Relaxed point defects in ThMg4N4 (I4/m)

Each is one defect in a periodic cell, named by the atoms that it adds and removes. Nearby atoms may have rearranged, and its site needn't be the most stable one. Unless it was free, the lattice is the bulk crystal's, which may come from another functional.

One N vacancy (Mg32N31Th8), relaxed in r2SCAN:
71
Lattice="8.4011 0 -6.6158 0 -8.4011 -6.6158 -8.4011 0 -6.6158" pbc="T T T"
N 1.983 -7.707 -14.888
Mg -2.721 -7.192 -14.887
N -0.726 -6.432 -14.877
Mg 1.183 -5.707 -14.878
Mg -5.345 -7.033 -13.232
Mg 2.994 -6.939 -13.232
N 4.892 -6.162 -13.232
N -3.554 -6.083 -13.232
Mg -1.448 -5.391 -13.232
N 2.22 -4.901 -13.232
N -2.183 -3.476 -13.232
Mg 1.467 -2.97 -13.232
N -6.404 -7.655 -11.597
N 1.983 -7.707 -11.576
Mg -2.721 -7.192 -11.576
Mg 5.671 -7.199 -11.58
N 7.678 -6.46 -11.576
N -0.726 -6.432 -11.587
Mg 1.183 -5.707 -11.585
Th 4.135 -4.227 -11.606
Mg -1.16 -2.672 -11.589
N 0.725 -1.94 -11.55
Mg 2.716 -1.192 -11.563
N -1.999 -0.711 -11.581
Mg -7.236 -5.689 -11.533
Th -4.011 -4.138 -11.503
N -2.21 -3.489 -9.977
Mg -5.393 -6.904 -9.926
Mg 3.008 -6.904 -9.921
N -3.484 -6.149 -9.922
N 4.917 -6.149 -9.926
Mg -1.467 -5.412 -9.914
Mg 6.934 -5.412 -9.933
N -6.19 -4.917 -9.9
N 2.211 -4.917 -9.947
N 6.191 -3.489 -9.871
Mg -6.911 -3.01 -9.941
Mg 1.49 -3.01 -9.906
N -4.899 -2.237 -9.934
N 3.502 -2.237 -9.914
Mg -3.007 -1.461 -9.916
Mg 5.394 -1.461 -9.931
Th -0.007 -0.027 -9.915
N 1.997 -7.655 -8.251
Mg -2.73 -7.199 -8.267
N -0.723 -6.46 -8.271
Mg 1.165 -5.689 -8.315
Th 4.39 -4.138 -8.344
Mg -1.215 -2.731 -8.268
Mg 7.241 -2.672 -8.259
N 0.692 -1.963 -8.265
N -7.676 -1.94 -8.297
Mg -5.685 -1.192 -8.285
Mg 2.707 -1.23 -8.257
N -1.989 -0.711 -8.266
N 6.402 -0.711 -8.266
Th -4.266 -4.227 -8.242
Th -0.012 -8.332 -6.616
Mg -1.467 -5.38 -6.616
N -2.26 -3.494 -6.616
Mg 1.423 -3.048 -6.616
N 3.477 -2.375 -6.616
N -4.934 -2.219 -6.616
Mg -3.018 -1.5 -6.616
Mg 5.391 -1.479 -6.616
Th -0.012 -0.029 -6.616
Mg -1.215 -2.731 -4.964
N 0.692 -1.963 -4.967
Mg 2.707 -1.23 -4.975
N -1.989 -0.711 -4.966
Th -0.007 -0.027 -3.316
